Relaxed surfaces of La4Au2O (Fd-3m)

Miller indices refer to the conventional cell with roughly a = 14.3 Å. A slab's termination, or an adsorbate's site, needn't be the most stable one. Unless it was free, the lattice is the bulk crystal's, which may come from another functional.

A (310) slab (40 Au, 80 La and 20 O atoms), relaxed in r2SCAN+rVV10 with the first 48 atoms held:
140
Lattice="14.1527 0 0 0 22.3774 0 0 0 27.3102" pbc="T T F"
La 12.384 10.373 11.627
La 8.845 21.561 11.627
Au 6.696 1.36 11.899
Au 0.381 12.548 11.899
La 1.769 9.161 12.233
La 5.307 20.35 12.233
Au 10.234 4.957 12.295
Au 10.995 16.146 12.295
O 0 4.475 12.536
La 7.076 4.475 12.536
La 0 15.664 12.536
O 7.076 15.664 12.536
Au 3.919 3.994 12.777
La 8.845 10.979 12.839
Au 3.157 15.183 12.777
La 12.384 22.167 12.839
Au 7.457 7.591 13.174
Au 13.772 18.78 13.174
La 5.307 9.767 13.445
La 1.769 20.956 13.445
La 0.811 2.238 13.655
La 9.803 2.238 13.655
O 3.538 7.832 13.655
La 10.615 7.832 13.655
La 6.265 13.426 13.655
La 11.426 13.426 13.655
O 3.538 19.021 13.655
La 10.615 19.021 13.655
La 1.769 5.897 13.865
La 5.307 17.086 13.865
Au 13.772 8.073 14.137
Au 7.457 19.262 14.137
Au 3.919 0.482 14.533
La 12.384 4.685 14.471
Au 3.157 11.67 14.533
La 8.845 15.874 14.471
O 0 0 14.774
La 7.076 0 14.774
La 0 11.189 14.774
O 7.076 11.189 14.774
Au 10.995 10.707 15.015
Au 10.234 21.896 15.015
La 5.307 6.503 15.077
La 1.769 17.692 15.077
Au 6.696 3.116 15.411
Au 0.381 14.304 15.411
La 8.845 5.291 15.683
La 12.384 16.48 15.683
La 0.105 2.315 8.033
Au 11.342 3.19 8.397
La 12.674 8.579 8.427
La 8.461 19.866 8.477
O 6.6 2.221 8.556
La 5.049 3.934 8.81
Au 2.937 1.706 8.857
Au 13.472 5.342 8.856
La 1.908 7.336 8.945
Au 7.881 16.792 8.857
La 5.866 0.146 8.967
La 5.113 18.63 9.032
La 2.078 15.223 9.085
La 1.068 10.969 9.165
La 11.316 0.213 9.262
La 9.801 11.543 9.306
O 3.338 5.627 9.431
La 10.189 5.952 9.443
O 3.809 16.698 9.395
La 11.04 17.06 9.415
La 8.55 2.586 9.702
Au 7.163 5.73 9.816
Au 14.033 16.852 9.8
La 12.518 13.709 9.956
O 6.973 20.046 10.236
La 14.049 19.984 10.224
La 7.144 8.825 10.256
O 0.045 8.908 10.263
Au 3.933 9.558 10.271
Au 3.071 20.811 10.3
Au 10.241 8.791 10.421
La 5.469 15.356 10.545
Au 10.928 19.844 10.461
La 1.743 4.203 10.615
Au 0.346 0.859 10.792
Au 6.719 12.009 10.951
La 12.344 3.101 11.223
La 8.881 14.326 11.186
O 10.617 12.359 11.335
O 10.676 1.108 11.369
La 4.397 6.685 11.405
La 13.365 6.717 11.449
La 3.439 12.465 11.475
La 2.698 17.903 11.474
La 7.884 17.903 11.486
La 3.631 1.198 11.644
La 3.631 3.278 15.666
La 2.698 8.949 15.836
La 7.884 8.95 15.825
La 3.439 14.388 15.835
O 10.676 3.367 15.941
La 13.365 20.135 15.861
La 4.397 20.168 15.906
O 10.617 14.494 15.975
La 12.344 1.374 16.087
La 8.881 12.527 16.124
Au 6.719 14.844 16.359
Au 0.346 3.617 16.518
La 1.743 0.272 16.695
Au 10.928 7.009 16.85
La 5.469 11.497 16.765
Au 10.241 18.062 16.889
Au 3.071 6.042 17.01
Au 3.933 17.294 17.039
O 0.045 17.945 17.047
O 6.973 6.807 17.074
La 14.049 6.869 17.086
La 7.144 18.027 17.054
La 12.518 13.144 17.354
Au 14.033 10.001 17.51
Au 7.163 21.123 17.495
La 8.55 1.89 17.609
La 11.04 9.793 17.895
O 3.809 10.155 17.916
La 10.189 20.901 17.867
O 3.338 21.225 17.879
La 11.316 4.263 18.049
La 9.801 15.31 18.005
La 1.068 15.883 18.145
La 2.078 11.63 18.225
La 5.866 4.329 18.344
La 5.113 8.223 18.279
La 1.908 19.517 18.365
La 5.049 0.542 18.5
Au 2.937 2.769 18.453
Au 7.881 10.061 18.453
Au 13.472 21.511 18.455
O 6.6 2.255 18.754
La 8.461 6.987 18.833
Au 11.342 1.285 18.913
La 12.674 18.274 18.883
La 0.105 2.16 19.277

A (331) slab (32 Au, 64 La and 16 O atoms), relaxed in r2SCAN+rVV10 with the first 44 atoms held:
112
Lattice="10.0075 0 0 5.0037 21.8107 0 0 0 28.8135" pbc="T T F"
La 5.681 9.339 12.132
La 9.33 9.339 12.132
La 12.509 17.577 12.065
La 0.677 2.14 12.437
La 4.326 2.14 12.437
O 2.502 4.018 12.69
La 7.506 4.018 12.69
La 5.004 14.923 12.69
La 10.007 14.923 12.69
La 4.326 5.895 12.944
La 10.685 5.895 12.944
La 10.685 20.507 13.248
La 14.334 20.507 13.248
La 7.506 12.269 13.316
Au 4.465 11.85 13.415
Au 10.546 11.85 13.415
Au 7.506 1.068 13.939
Au 2.502 0.327 14.113
La 2.502 8.825 14.128
O 5.004 8.036 14.314
O 10.007 8.036 14.314
La 7.506 18.941 14.314
O 12.509 18.941 14.314
La 7.506 7.246 14.5
Au 7.506 15.744 14.514
Au 12.509 15.003 14.689
Au 5.542 4.221 15.213
Au 9.469 4.221 15.213
La 2.502 3.802 15.311
La 4.326 17.374 15.379
La 10.685 17.374 15.379
La 5.681 10.176 15.684
La 9.33 10.176 15.684
La 5.004 1.148 15.937
La 10.007 1.148 15.937
O 7.506 12.053 15.937
La 12.509 12.053 15.937
La 5.681 13.931 16.191
La 9.33 13.931 16.191
La 4.326 6.732 16.495
La 10.685 6.732 16.495
La 12.509 20.304 16.563
Au 5.542 19.885 16.661
Au 9.469 19.885 16.661
Au 12.503 21.766 8.063
O 2.499 2.461 8.396
Au 7.5 20.379 8.509
La 0.636 1.269 8.817
La 4.361 1.266 8.814
La 7.506 9.632 8.849
La 4.289 16.148 9.158
La 10.737 16.155 9.152
La 9.72 6.691 9.445
Au 4.39 9.628 9.405
Au 10.62 9.628 9.406
La 5.284 6.691 9.45
O 12.51 17.888 9.487
La 10.7 19.728 9.637
La 14.315 19.725 9.633
La 7.506 17.505 9.942
La 5.634 12.412 9.965
La 9.378 12.415 9.966
La 2.501 4.15 10.068
Au 5.574 3.734 10.304
Au 9.437 3.737 10.307
Au 12.509 14.41 10.67
Au 7.503 14.575 10.685
La 7.504 0.897 10.832
O 5.017 -0.001 10.983
O 9.992 0.001 10.987
O 7.507 10.84 11.005
Au 2.499 7.618 11.079
La 12.51 11.362 11.207
La 7.503 21.031 11.281
Au 7.505 6.948 11.48
Au 5.453 18.025 12.028
Au 9.558 18.025 12.028
Au 2.526 9.105 17.209
La 7.498 16.862 17.345
La 7.495 4.921 17.386
Au 7.527 8.389 17.472
O 2.478 5.214 17.602
O 5.001 16.058 17.617
O 9.993 16.052 17.613
La 12.507 15.262 17.715
Au 2.526 1.315 17.857
Au 7.583 1.856 18.046
Au 4.538 12.187 18.393
Au 10.488 12.224 18.403
La 4.283 3.556 18.47
La 7.507 11.849 18.541
La 10.589 3.533 18.722
La 7.534 20.257 18.873
La 4.242 18.216 19.032
La 10.725 18.168 19.046
O 12.447 19.904 19.13
La 4.937 9.167 19.187
La 10.158 9.236 19.166
Au 9.377 6.207 19.408
La 5.76 0.072 19.53
Au 5.531 6.078 19.475
La 9.432 0.151 19.679
La 2.485 6.305 19.819
La 5.524 14.881 19.76
La 9.474 14.86 19.764
Au 7.488 17.389 20.177
O 0.562 1.926 20.544
La 12.527 12.484 20.513
Au 12.505 15.634 20.524
O 5.061 2.199 20.555
La 6.948 3.405 20.734
La 2.702 1.824 21.111

A (211) slab (32 Au, 64 La and 16 O atoms), relaxed in r2SCAN+rVV10 with the first 48 atoms held:
112
Lattice="10.0075 0 0 0 24.5132 0 0 0 27.1956" pbc="T T F"
La 7.506 10.682 11.491
La 7.506 16.81 11.491
La 0.677 0.468 11.762
La 4.326 0.468 11.762
Au 0.538 10.434 11.843
Au 4.465 10.434 11.843
La 0.677 18.853 11.762
La 4.326 18.853 11.762
La 0 4.086 12.153
La 5.004 4.086 12.153
O 0 16.342 12.153
O 5.004 16.342 12.153
La 5.681 7.703 12.544
La 9.33 7.703 12.544
La 5.681 13.831 12.544
La 9.33 13.831 12.544
Au 5.542 22.251 12.464
Au 9.469 22.251 12.464
La 2.502 15.874 12.816
La 2.502 22.002 12.816
Au 2.502 5.908 12.976
O 2.502 0 13.598
La 7.506 0 13.598
Au 7.506 5.469 13.598
La 2.502 12.257 13.598
O 7.506 12.257 13.598
Au 7.506 19.044 13.598
Au 2.502 18.605 14.22
La 2.502 2.511 14.38
La 2.502 8.639 14.38
Au 5.542 2.263 14.731
Au 9.469 2.263 14.731
La 5.681 10.682 14.651
La 9.33 10.682 14.651
La 5.681 16.81 14.651
La 9.33 16.81 14.651
O 0 8.171 15.042
O 5.004 8.171 15.042
La 0 20.428 15.042
La 5.004 20.428 15.042
La 0.677 5.66 15.433
La 4.326 5.66 15.433
Au 0.538 14.08 15.353
Au 4.465 14.08 15.353
La 0.677 24.045 15.433
La 4.326 24.045 15.433
La 7.506 7.703 15.705
La 7.506 13.831 15.705
O 7.506 3.694 8.31
Au 2.502 9.978 8.304
O 2.502 16.689 8.438
La 2.502 4.474 8.505
La 2.502 0.432 8.617
Au 7.506 11.185 8.552
La 2.502 18.907 8.631
La 5.67 2.457 8.748
La 9.341 2.457 8.748
La 5.68 8.678 8.829
La 9.331 8.678 8.829
Au 5.66 18.9 9.194
Au 9.352 18.9 9.194
La 0.425 12.071 9.347
La 4.578 12.071 9.347
O 0.144 24.466 9.311
O 4.86 24.466 9.311
La 0.636 15.945 9.605
La 4.367 15.945 9.605
La 0.682 22.048 9.568
La 4.322 22.048 9.568
La 7.506 5.599 9.666
Au 0.379 6.052 9.84
Au 4.625 6.052 9.84
La 7.506 24.034 9.818
Au 7.506 13.844 10.087
O 7.506 8.317 10.592
O 2.502 20.479 10.615
La 2.502 8.204 10.715
Au 2.502 2.627 10.826
Au 2.502 13.758 10.771
La 7.506 20.606 10.973
Au 7.506 2.089 11.264
La 7.506 3.944 16.326
Au 7.506 22.091 16.376
Au 2.502 10.827 16.454
La 2.502 16.366 16.474
Au 2.502 21.876 16.532
O 2.502 4.098 16.562
O 7.506 16.338 16.571
Au 7.506 10.396 17.257
La 7.506 18.839 17.266
Au 0.437 18.616 17.42
Au 4.567 18.616 17.42
La 7.506 0.23 17.521
La 0.651 8.627 17.506
La 4.352 8.627 17.506
La 0.649 2.561 17.621
La 4.355 2.561 17.621
La 0.366 12.456 17.897
La 4.637 12.456 17.897
O 0.125 24.407 17.915
O 4.878 24.407 17.915
Au 5.582 5.778 18.054
Au 9.429 5.778 18.054
La 5.044 21.947 18.336
La 9.967 21.947 18.336
La 5.673 15.929 18.388
La 9.338 15.929 18.388
La 2.502 5.469 18.628
La 2.502 24.467 18.632
Au 7.506 13.464 18.676
Au 2.502 14.568 18.864
La 7.506 7.834 19.206

A (111) slab (16 Au, 32 La and 8 O atoms), relaxed in r2SCAN+rVV10 with the first 24 atoms held:
56
Lattice="10.0075 0 0 -5.0037 8.6667 0 0 0 31.9821" pbc="T T F"
La -0.677 2.498 12.374
La 5.681 2.498 12.374
La 2.502 8.004 12.374
Au 2.502 2.066 14.168
Au 0.538 5.467 14.168
Au 4.465 5.467 14.168
La -2.502 5.116 14.417
La -4.326 8.276 14.417
La -0.677 8.276 14.417
Au 7.506 1.444 14.608
La 0 2.889 15.991
La 5.004 2.889 15.991
O -2.502 7.222 15.991
La 2.502 7.222 15.991
Au 2.502 4.333 17.374
La 2.502 0.662 17.566
La -0.677 6.169 17.566
La 5.681 6.169 17.566
Au 5.542 0.311 17.814
Au 9.469 0.311 17.814
Au 7.506 3.712 17.814
La 0.677 3.28 19.608
La 4.326 3.28 19.608
La 2.502 6.44 19.608
O 7.506 1.444 8.512
Au -2.502 7.222 9.219
La 5.661 0.38 9.39
La 9.35 0.38 9.39
La 7.506 3.574 9.39
Au 0.735 3.313 9.936
Au 4.269 3.313 9.936
Au 2.502 6.373 9.936
La 2.502 0.714 11.361
La -0.632 6.143 11.361
La 5.636 6.143 11.361
O -2.502 4.355 11.787
O -4.985 8.656 11.787
O -0.019 8.656 11.787
La 2.502 4.333 12.257
La 7.506 1.444 20.071
O 2.502 1.466 20.117
O 0.018 5.767 20.117
O 4.985 5.767 20.117
La -2.502 5.124 20.544
La -4.319 8.272 20.544
La -0.684 8.272 20.544
Au -0.536 2.579 22.338
Au 5.54 2.579 22.338
Au 2.502 7.842 22.338
La 2.502 2.128 22.599
La 0.592 5.436 22.599
La 4.412 5.436 22.599
Au -2.502 7.222 22.916
La 5.161 0.091 24.016
La 9.85 0.091 24.016
La 7.506 4.152 24.016

A (210) slab (32 Au, 64 La and 16 O atoms), relaxed in r2SCAN+rVV10 with the first 42 atoms held:
112
Lattice="14.1527 0 0 -7.0763 15.8232 0 0 0 28.0182" pbc="T T F"
La -5.307 12.296 11.71
La 5.307 0.363 11.842
La 0 6.329 11.776
O 7.076 6.329 11.776
O -3.538 14.241 11.776
La 3.538 14.241 11.776
Au 3.157 5.818 11.946
La 5.307 11.011 12.139
Au 6.696 14.411 12.287
La 6.265 3.956 12.567
La 11.426 3.956 12.567
Au -0.381 9.324 12.847
La -1.769 12.724 12.995
Au 3.157 2.093 13.188
La 5.307 7.549 13.292
La 0 1.582 13.358
O 7.076 1.582 13.358
La -3.538 9.494 13.358
O 3.538 9.494 13.358
La 1.769 11.439 13.424
Au 10.995 1.072 13.528
La 8.845 6.264 13.721
Au 7.457 9.664 13.869
La -4.349 15.032 14.149
La 0.811 15.032 14.149
Au 0.381 4.577 14.43
La 1.769 7.977 14.578
Au 3.919 13.169 14.77
La 8.845 2.802 14.875
La 3.538 4.747 14.94
O 10.615 4.747 14.94
O 0 12.659 14.94
La 7.076 12.659 14.94
La -1.769 6.692 15.006
Au -3.919 12.148 15.111
La 5.307 1.517 15.303
Au 6.696 4.917 15.451
La -0.811 10.285 15.732
La 4.349 10.285 15.732
Au 6.696 15.653 16.012
La 12.384 3.23 16.16
Au 10.234 8.422 16.352
La 0.969 1.637 7.778
La 9.778 2.609 8.013
La 2.096 6.346 8.272
Au 7.884 7.943 8.303
La 8.5 11.043 8.343
La 5.135 9.75 8.706
La 0.121 15.637 8.723
O 3.811 7.765 8.783
O 14.136 0.032 8.9
Au 4.068 0.695 8.886
La -1.751 4.813 8.895
La -3.118 8.113 8.916
Au 3.139 15.563 9.002
Au -0.114 7.841 9.2
La 6.083 13.641 9.153
La -2.822 13.551 9.42
Au 6.674 2.885 9.699
La 5.458 6.29 9.762
La 12.373 1.292 10.142
O 10.549 3.224 10.123
La -0.076 10.893 10.107
O 7.001 11.021 10.111
La 8.853 5.19 10.248
Au 3.11 11.642 10.218
La 3.364 3.316 10.323
Au -3.212 10.72 10.34
Au 0.33 3.328 10.398
La -5.328 15.692 10.678
La 2.714 8.669 11.03
La 7.878 8.695 11.049
Au 0.341 13.933 11.244
La 8.817 1.673 11.442
Au 11.009 6.827 11.666
La 3.649 15.759 16.233
La -1.771 13.865 16.447
La 7.137 8.044 16.529
O 3.577 0.01 16.594
La 1.685 1.88 16.601
Au 3.944 7.433 16.575
O 0.004 7.973 16.563
La 1.76 12.557 16.91
Au 7.445 0.225 17.149
La 0.798 5.589 17.243
La 9.761 5.54 17.251
Au 7.145 11.056 17.644
Au 3.847 3.485 17.915
La -3.95 10.906 17.947
Au 10.168 2.453 18.044
La -5.572 14.198 18.042
O 3.537 10.807 18.079
O -0.107 3.231 18.166
La 6.991 3.343 18.187
La 1.757 9.197 18.171
La -1.661 7.977 18.502
Au -0.694 11.412 18.471
La 5.058 13.031 18.486
La 4.244 0.647 18.789
Au 6.946 6.419 19.025
Au 2.932 15.226 18.971
La 13.002 0.776 19.122
O 6.647 14.488 19.247
La 3.955 6.13 19.278
La 5.229 9.486 19.261
Au -2.753 13.466 19.286
O 10.862 6.434 19.514
La -1.948 4.482 19.553
La 0.203 14.257 19.676
La 1.421 3.25 19.94
Au 0.802 6.367 19.967
La 9.173 7.741 20.132

A (311) slab (24 Au, 48 La and 12 O atoms), relaxed in r2SCAN+rVV10 with the first 34 atoms held:
84
Lattice="10.0075 0 0 -5.0037 16.5955 0 0 0 28.3118" pbc="T T F"
Au 7.506 6.14 11.957
La -0.677 11.457 12.087
La 5.681 11.457 12.087
La 2.502 9.398 12.176
Au 0.538 14.924 12.187
Au 4.465 14.924 12.187
La -2.502 14.741 12.576
O 2.502 0.754 12.909
La 7.506 0.754 12.909
O 0 9.052 12.909
O 5.004 9.052 12.909
La 2.502 3.363 13.243
Au -0.538 3.18 13.632
Au 5.542 3.18 13.632
La -2.502 8.706 13.643
La 0.677 6.647 13.732
La 4.326 6.647 13.732
Au 2.502 11.964 13.861
Au -2.502 11.64 14.55
La 0.677 0.613 14.798
La 4.326 0.613 14.798
O 2.502 5.28 15.043
La 7.506 5.28 15.043
La 0 13.578 15.043
La 5.004 13.578 15.043
La 0.677 9.948 15.288
La 4.326 9.948 15.288
Au 2.502 15.516 15.536
Au -2.502 15.192 16.225
La 7.506 1.855 16.443
La 0.677 3.913 16.354
La 4.326 3.913 16.354
Au -0.538 7.381 16.454
Au 5.542 7.381 16.454
La -0.043 2.464 7.894
La 5.047 2.464 7.894
La -2.502 16.477 7.977
La 7.506 6.184 8.127
Au 0.532 5.885 8.486
Au 4.472 5.885 8.486
La 2.502 8.284 8.499
O 0.156 0.118 8.644
O 4.848 0.118 8.644
O -2.502 8.352 8.948
La -2.502 10.709 8.946
La 2.502 16.356 9.054
La -0.671 14.031 9.412
La 5.675 14.031 9.412
Au 0.712 10.748 9.57
Au 4.292 10.748 9.57
Au 2.502 2.909 9.668
Au 7.506 2.523 9.778
La -0.611 8.119 10.564
La 5.614 8.119 10.564
O -2.502 12.77 10.648
La -0.278 4.38 10.889
La 5.282 4.38 10.889
La 2.502 13.025 10.909
La 0.672 0.846 11.05
La 4.331 0.846 11.05
Au 2.502 6.475 11.126
La 2.502 7.172 16.85
La -2.502 9.762 17.18
O 0.014 1.54 17.287
O 4.99 1.54 17.287
O 2.502 9.671 17.32
Au -0.395 12.035 17.703
Au 5.399 12.035 17.703
La 2.502 12.397 17.719
La 2.502 1.075 17.864
La 0.677 15.593 18.138
La 4.326 15.593 18.138
Au 7.506 4.178 18.254
Au 2.502 4.192 18.817
O 2.502 14.457 18.774
La -2.502 13.748 18.859
La 0.679 9.59 19.123
La 4.325 9.59 19.123
La -0.449 6.17 19.192
La 5.453 6.17 19.192
La -0.355 2.377 19.451
La 5.358 2.377 19.451
Au 2.502 7.113 19.805
Au -2.502 8.433 19.873

A (331) slab (32 Au, 64 La and 16 O atoms), relaxed in r2SCAN+rVV10 with the first 44 atoms held:
112
Lattice="10.0075 0 0 5.0037 21.8107 0 0 0 28.8135" pbc="T T F"
Au 4.465 9.961 12.152
Au 10.546 9.961 12.152
La 0.677 1.303 12.318
La 4.326 1.303 12.318
La 7.506 9.542 12.251
La 4.326 15.916 12.623
La 10.685 15.916 12.623
La 5.004 6.888 12.876
La 10.007 6.888 12.876
La 7.506 17.793 12.876
O 12.509 17.793 12.876
La 10.685 19.67 13.13
La 14.334 19.67 13.13
La 5.681 12.472 13.435
La 9.33 12.472 13.435
La 2.502 4.233 13.502
Au 5.542 3.814 13.601
Au 9.469 3.814 13.601
Au 7.506 14.843 14.125
La 7.506 0.789 14.314
Au 12.509 14.102 14.299
O 0 0 14.5
O 5.004 0 14.5
La 2.502 10.905 14.5
O 7.506 10.905 14.5
Au 2.502 7.709 14.7
La 7.506 21.021 14.686
Au 7.506 6.967 14.875
Au 5.542 17.996 15.399
Au 9.469 17.996 15.399
La 12.509 17.577 15.498
La 5.681 9.339 15.565
La 9.33 9.339 15.565
La 0.677 2.14 15.87
La 4.326 2.14 15.87
O 2.502 4.018 16.123
La 7.506 4.018 16.123
La 5.004 14.923 16.123
La 10.007 14.923 16.123
La 4.326 5.895 16.377
La 10.685 5.895 16.377
La 7.506 12.269 16.749
La 10.685 20.507 16.681
La 14.334 20.507 16.681
La 2.502 6.138 7.745
La 7.506 4.708 8.238
O 4.808 5.925 8.285
O 10.203 5.925 8.285
Au 7.506 13.738 8.309
Au 12.509 12.476 8.632
La 2.502 1.716 9.003
La 4.514 14.985 9.037
La 10.498 14.985 9.037
La 5.649 7.867 9.189
La 9.362 7.867 9.189
Au 5.591 1.872 9.36
Au 9.42 1.872 9.36
La 5.139 20.608 9.64
La 9.872 20.608 9.64
O 7.506 9.961 9.729
La 5.729 11.617 9.794
La 9.282 11.617 9.794
La 2.502 9.541 9.942
La 4.372 4.455 10.218
La 10.639 4.455 10.218
La 12.509 17.988 10.297
Au 5.531 17.568 10.486
Au 9.481 17.568 10.486
Au 7.506 6.211 10.865
Au 2.502 6.665 10.94
La 7.506 14.636 11.053
O 2.502 2.804 11.214
O 4.987 13.816 11.167
O 10.024 13.816 11.167
Au 12.509 21.415 11.328
La 7.506 3.095 11.433
La 12.509 12.997 11.444
Au 7.506 20.748 11.607
Au 4.558 11.818 16.804
Au 10.454 11.818 16.804
Au 7.506 1.091 17.337
La 2.502 8.834 17.514
La 7.506 18.466 17.604
Au 2.502 0.366 17.707
O 5.018 8.059 17.797
O 9.993 8.059 17.797
O 12.509 19.006 17.817
La 7.506 7.212 17.925
Au 12.509 15.257 18.111
Au 7.506 15.419 18.146
Au 5.525 4.238 18.575
Au 9.486 4.238 18.575
La 2.502 3.88 18.796
La 4.38 17.404 18.844
La 10.631 17.404 18.844
La 12.509 12.328 18.881
La 5.724 10.102 19.204
La 9.287 10.102 19.204
O 7.506 11.935 19.347
La 5.233 1.284 19.357
La 9.778 1.284 19.357
Au 5.631 20.16 19.42
Au 9.38 20.16 19.42
La 5.723 13.681 19.659
La 9.289 13.681 19.659
La 4.34 6.794 19.976
La 10.671 6.794 19.976
La 12.509 20.198 19.956
Au 2.502 9.514 20.305
O 2.502 5.579 20.42
La 7.506 4.567 20.745
Au 7.506 7.663 20.742

A (531) slab (40 Au, 80 La and 20 O atoms), relaxed in r2SCAN+rVV10 with the first 56 atoms held:
140
Lattice="17.3334 0 0 -2.8889 17.091 0 0 0 28.351" pbc="T T F"
La 13.662 7.101 11.884
Au 14.445 1.292 12.09
La 7.222 4.151 12.071
La 15.889 4.151 12.071
Au 0 7.009 12.052
O 5.778 12.696 12.071
La 14.445 12.696 12.071
La 0.782 1.201 12.258
Au 6.4 1.082 12.476
La 10.773 12.472 12.482
La 3.942 14.522 12.532
Au 4.644 8.944 12.604
La 10.502 8.703 12.756
La 3.942 2.803 13.13
Au 13.311 9.89 13.119
La 12.609 15.712 13.179
La 2.889 6.348 13.267
O 11.556 6.348 13.267
O 1.444 14.894 13.267
O 10.111 14.894 13.267
Au 9.8 2.806 13.414
La 1.836 9.893 13.404
La 7.613 14.075 13.354
La 12.609 3.993 13.778
Au 1.134 3.752 13.929
La -1.053 15.265 14.002
La 12.338 0.224 14.052
Au -0.622 11.614 14.058
La 4.996 11.496 14.276
Au 8.667 11.404 14.444
O 0 0 14.463
La 8.667 0 14.463
Au 5.778 5.687 14.482
La -1.444 8.545 14.463
La 7.222 8.545 14.463
La 9.449 5.595 14.65
La 15.498 1.826 14.924
Au 15.066 5.477 14.868
La 2.107 16.867 14.874
Au 13.311 13.339 14.997
La 1.836 13.098 15.148
La 12.609 7.198 15.522
Au 4.644 14.285 15.512
La 6.831 3.016 15.572
La 1.836 1.379 15.747
O 4.333 2.197 15.659
O 13 2.197 15.659
O 2.889 10.743 15.659
La 11.556 10.743 15.659
Au 1.134 7.201 15.807
La 10.502 14.288 15.796
La 3.942 8.388 16.17
Au 9.8 8.147 16.322
La 10.502 2.569 16.394
La 3.671 4.619 16.444
Au 8.045 16.009 16.45
La 1.229 11.177 8.55
Au 1.745 16.802 8.521
La -0.505 14.54 8.614
La 1.927 1.142 8.669
Au 6.879 10.62 8.943
O 0.917 6.248 9.004
La 9.797 12.302 8.993
O 8.617 14.167 9.007
La 16.065 6.528 9.086
La 9.473 8.79 9.314
Au -1.634 11.89 9.344
La 5.054 2.72 9.417
Au 16.743 2.647 9.593
Au 8.528 3.079 9.603
Au 2.73 14.123 9.693
La 13.029 16.787 9.666
La 13 10.041 9.792
La 6.508 13.796 9.784
La 7.477 0.141 9.866
La 2.098 7.997 9.947
O 14.558 8.306 10
La 5.833 7.812 10.083
La 1.734 4.377 10.166
Au 12.254 13.781 10.252
Au 13.334 4.356 10.596
La 9.653 15.438 10.72
O 2.893 1.85 10.77
Au 4.45 5.245 10.85
O 10.042 10.473 10.803
O 1.519 10.555 10.785
La 4.023 11.294 10.765
La 11.203 1.945 10.862
La 10.534 5.436 10.964
La -0.988 9.625 11.03
Au -1.867 15.538 11.075
La 1.057 16.672 11.389
Au 6.91 16.369 11.578
La 7.601 10.865 11.685
La 0.812 12.932 11.689
Au 8.211 7.199 11.753
La -1.613 12.693 16.595
La -0.044 4.586 16.716
La 13.668 15.925 16.695
O 8.659 4.41 16.933
La 7.317 12.769 16.891
La 0.804 9.935 16.969
Au 0.035 15.836 17.003
Au 14.396 9.908 17.058
Au 7.448 0.672 17.33
La 6.845 6.225 17.258
Au 6.287 9.82 17.264
La 13.67 4.165 17.398
La 13.434 0.425 17.659
Au 16.406 1.739 17.732
La 3.914 11.609 17.861
O 4.305 6.486 18.046
O 12.947 6.573 18.05
O 11.369 15.192 18.005
La 4.737 1.594 18.164
La 10.602 5.787 18.225
La 15.422 7.438 18.215
La 3.091 15.087 18.159
Au 10.094 11.748 18.252
Au 0.993 12.563 18.427
Au 2.151 3.282 18.603
La 12.634 13.163 18.701
La 1.799 6.909 18.896
La 12.25 8.982 18.901
La 8.658 9.141 18.928
Au -1.907 14.356 18.966
La 6.86 16.92 19.028
Au 11.262 2.65 19.132
La 7.996 3.316 19.06
O 0.105 8.954 19.229
Au 5.944 14.06 19.208
La 1.359 0.343 19.281
La 9.385 14.404 19.377
La -1.553 10.89 19.589
La 4.945 8.346 19.652
La 4.582 4.763 19.895
Au 7.482 6.335 20.065
O 4.214 10.622 20.29
La 1.901 10.104 20.389
La 6.131 11.689 20.726

A (210) slab (32 Au, 64 La and 16 O atoms), relaxed in r2SCAN+rVV10 with the first 36 atoms held:
112
Lattice="14.1527 0 0 -7.0763 15.8232 0 0 0 28.2985" pbc="T T F"
Au 3.157 15.312 11.946
La -1.769 4.681 12.139
Au -0.381 8.082 12.287
La -2.727 13.45 12.567
La 6.265 13.45 12.567
Au 6.696 2.994 12.847
La 5.307 6.395 12.995
Au 3.157 11.587 13.188
La 12.384 1.22 13.292
La 3.538 3.165 13.358
O 10.615 3.165 13.358
La 8.845 5.11 13.424
La 0 11.076 13.358
O 7.076 11.076 13.358
Au -3.157 10.565 13.528
La -5.307 15.757 13.721
Au 0.381 3.335 13.869
La 2.727 8.703 14.149
La 7.887 8.703 14.149
Au 0.381 14.071 14.43
La 8.845 1.648 14.578
Au 10.995 6.84 14.77
La 0 6.329 14.94
O 7.076 6.329 14.94
La -5.307 12.296 14.875
O -3.538 14.241 14.94
La 3.538 14.241 14.94
La 5.307 0.363 15.006
Au 3.157 5.818 15.111
La 5.307 11.011 15.303
Au 6.696 14.411 15.451
La 6.265 3.956 15.732
La 11.426 3.956 15.732
Au -0.381 9.324 16.012
La -1.769 12.724 16.16
Au 3.157 2.093 16.352
La -4.6 12.089 8.058
La 9.192 0.048 8.254
Au 0.773 1.598 8.313
La 1.399 4.693 8.337
La 12.169 3.441 8.735
La 7.432 8.966 8.716
O 10.854 1.455 8.798
La 3.92 1.782 8.924
La -1.807 14.293 8.942
Au -3.864 9.175 9.011
Au 4.572 10.251 9.025
La -1.118 7.223 9.111
O -0.182 9.231 9.095
Au 6.924 1.458 9.194
La 4.308 7.195 9.481
Au 6.681 12.314 9.684
La 5.434 15.762 9.764
La -1.692 10.792 9.904
La 6.941 4.493 10.115
O -0.12 4.679 10.112
O -3.653 12.752 10.086
Au 10.106 5.367 10.281
La 1.713 9.449 10.307
La -5.312 14.723 10.256
Au 3.786 4.384 10.365
La 3.279 12.808 10.363
Au 0.202 12.86 10.664
La 9.776 2.345 11.046
La 0.781 2.378 11.051
Au 7.486 7.525 11.309
La 8.849 11.169 11.44
Au 3.956 0.49 11.672
La 1.686 6.038 11.705
O 3.568 7.915 11.696
La 0.047 15.75 11.77
O 7.058 15.796 11.755
La -3.494 7.977 11.874
La 5.323 9.859 11.851
La -3.405 9.459 16.287
La 5.324 7.538 16.461
O 3.547 9.487 16.548
Au 11.014 1.11 16.583
O 7.101 1.652 16.572
La 0.065 1.767 16.551
La 1.706 11.454 16.562
La 8.833 6.254 16.936
Au 7.431 9.704 17.149
La 0.807 15.098 17.249
La -4.385 15.037 17.256
La 1.7 8.041 17.631
Au 0.212 4.702 17.937
Au 3.888 12.984 17.908
La 3.218 4.591 17.956
La 8.832 2.869 18.149
O 10.629 4.544 18.062
Au -3.927 11.974 18.074
O -0.082 12.716 18.157
La 7.029 12.769 18.193
La -1.971 6.694 18.307
La 5.421 1.637 18.522
Au 6.385 5.081 18.471
La 4.211 10.17 18.866
Au 14.06 0.018 18.969
Au 9.958 8.679 18.969
La -1.009 10.163 19.109
La 12.258 3.252 19.347
La 3.997 15.626 19.278
Au 4.008 7.198 19.419
O 3.786 0.127 19.508
O -0.177 7.917 19.471
La -1.941 13.98 19.566
La 7.073 7.906 19.689
La 1.428 12.734 19.929
Au 7.904 0.035 19.973
La 2.052 1.489 20.057
La 0.992 6.346 20.514
